Relaxed structures from a DFT study of Ta at the (21-31) twin boundary in hcp Ru

They can include metastable forms and reference structures, such as a clean host or a free molecule. Learned potentials proposed many of the starting structures, and made any amorphous part.

A bicrystal and its third vector (Ru167Ta), relaxed in r2SCAN:
168
Lattice="8.6692 6.1701 0.0005 -6.474 6.1701 0.0045 -0.0065 0.0112 24.9028" pbc="T T T"
Ru -2.414 6.279 0.578
Ru 2.635 6.276 0.573
Ru 7.681 6.275 0.573
Ru -1.916 2.558 0.914
Ru 3.131 2.562 0.916
Ru 1.707 8.73 0.915
Ru -0.532 4.717 1.591
Ru 4.516 4.717 1.588
Ru 3.089 10.887 1.592
Ru 0.553 2.305 1.69
Ru -0.874 8.476 1.689
Ru 4.175 8.475 1.691
Ru -3.015 4.411 2.402
Ru 2.034 4.412 2.405
Ru 0.608 10.581 2.407
Ru -4.114 6.792 2.517
Ru 0.934 6.792 2.512
Ru 5.982 6.792 2.514
Ru -0.157 0.362 3.264
Ru -1.585 6.532 3.265
Ru 3.465 6.531 3.264
Ru -1.244 2.755 3.478
Ru 3.805 2.756 3.48
Ru 2.379 8.926 3.48
Ru 1.275 2.461 4.164
Ru -0.149 8.633 4.164
Ru 4.898 8.632 4.164
Ru -4.862 4.867 4.26
Ru 0.184 4.867 4.257
Ru 5.234 4.867 4.258
Ru -2.339 4.575 4.993
Ru 2.71 4.576 4.996
Ru 1.283 10.746 4.997
Ru -3.404 6.973 5.144
Ru 1.645 6.973 5.14
Ru 6.692 6.971 5.14
Ru 0.544 0.511 5.86
Ru -0.881 6.682 5.856
Ru 4.167 6.682 5.863
Ru -0.532 2.93 6.022
Ru -1.957 9.101 6.025
Ru 3.088 9.102 6.026
Ru 2.001 2.619 6.74
Ru 0.572 8.791 6.738
Ru 5.619 8.789 6.738
Ru -4.135 5.036 6.881
Ru 0.918 5.036 6.877
Ru 5.965 5.037 6.88
Ru -1.611 4.754 7.628
Ru 3.444 4.753 7.636
Ru 2.012 10.925 7.644
Ru -2.667 7.147 7.765
Ru 2.387 7.149 7.763
Ru 7.434 7.146 7.763
Ru -0.155 6.844 8.468
Ru -5.196 6.85 8.483
Ru 4.905 6.851 8.483
Ru 0.19 3.097 8.595
Ru -1.235 9.267 8.607
Ru 3.817 9.27 8.601
Ru -2.309 2.801 9.285
Ru 2.742 2.798 9.29
Ru 1.322 8.981 9.29
Ru -3.446 5.186 9.533
Ru 1.62 5.17 9.508
Ru 6.651 5.182 9.546
Ru -0.92 4.907 10.229
Ru 4.124 4.894 10.269
Ru 2.693 11.067 10.275
Ru -0.538 1.119 10.362
Ru -1.967 7.287 10.378
Ru 3.11 7.285 10.368
Ru -4.489 7.069 11.036
Ru 0.609 7.051 10.956
Ru 5.637 7.062 11.05
Ru 0.931 3.247 11.084
Ru -0.498 9.379 11.111
Ru 4.556 9.385 11.105
Ru -1.645 2.945 11.867
Ru 3.367 2.918 11.893
Ru 1.953 9.085 11.88
Ru -2.852 5.419 12.196
Ru 7.311 5.45 12.214
Ru 2.262 5.45 12.193
Ru -5.492 6.103 13.026
Ta -0.519 6.088 13.005
Ru 4.609 6.096 13.024
Ru 0.534 3.574 13.382
Ru -0.939 9.795 13.369
Ru 4.093 9.797 13.37
Ru 2.696 7.632 14.043
Ru -0.918 1.47 14.053
Ru -1.979 3.88 14.136
Ru 3.062 3.916 14.146
Ru -2.353 7.681 14.102
Ru 1.635 10.058 14.149
Ru 1.566 1.769 14.894
Ru 0.159 7.991 14.919
Ru 5.187 7.951 14.869
Ru -3.789 5.566 14.966
Ru 1.263 5.561 15.001
Ru 6.295 5.567 14.976
Ru -1.286 5.831 15.744
Ru 3.775 5.845 15.726
Ru 2.34 12.002 15.729
Ru -0.199 3.447 15.942
Ru -1.629 9.619 15.944
Ru 3.427 9.609 15.944
Ru -2.715 3.735 16.623
Ru 2.333 3.727 16.629
Ru 0.909 9.901 16.639
Ru -3.064 7.504 16.743
Ru 2.006 7.5 16.735
Ru 7.043 7.499 16.723
Ru 0.893 1.624 17.468
Ru -0.523 7.788 17.467
Ru 4.526 7.794 17.468
Ru -4.507 5.395 17.601
Ru 0.54 5.391 17.61
Ru 5.588 5.4 17.606
Ru -1.984 5.687 18.332
Ru 3.066 5.685 18.33
Ru 1.638 11.854 18.325
Ru -0.907 3.267 18.49
Ru 4.144 3.265 18.492
Ru 2.717 9.436 18.495
Ru -3.437 3.577 19.205
Ru 1.612 3.579 19.207
Ru 0.186 9.75 19.209
Ru -3.782 7.329 19.359
Ru 1.268 7.329 19.352
Ru 6.317 7.327 19.351
Ru 0.17 1.444 20.109
Ru -1.258 7.614 20.109
Ru 3.791 7.613 20.105
Ru -5.252 5.222 20.228
Ru -0.204 5.221 20.235
Ru 4.846 5.221 20.229
Ru -2.718 5.515 20.949
Ru 7.379 5.515 20.946
Ru 2.33 5.515 20.951
Ru -1.632 3.1 21.067
Ru 3.417 3.099 21.068
Ru 1.992 9.268 21.068
Ru 0.867 3.394 21.753
Ru -0.559 9.565 21.755
Ru 4.49 9.567 21.752
Ru -4.469 7.184 22.01
Ru 0.579 7.185 22.006
Ru 5.626 7.186 22.002
Ru -0.512 1.301 22.73
Ru -1.938 7.471 22.735
Ru 3.11 7.471 22.733
Ru -0.9 5.083 22.832
Ru 4.146 5.083 22.828
Ru 2.722 11.254 22.833
Ru -3.443 5.31 23.504
Ru 1.605 5.31 23.502
Ru 6.652 5.311 23.496
Ru -2.374 2.977 23.559
Ru 2.674 2.977 23.56
Ru 1.248 9.148 23.562
Ru 0.222 3.274 24.33
Ru -1.205 9.445 24.329
Ru 3.844 9.443 24.329
Ru -5.119 6.918 24.687
Ru -0.07 6.916 24.681
Ru 4.978 6.918 24.683
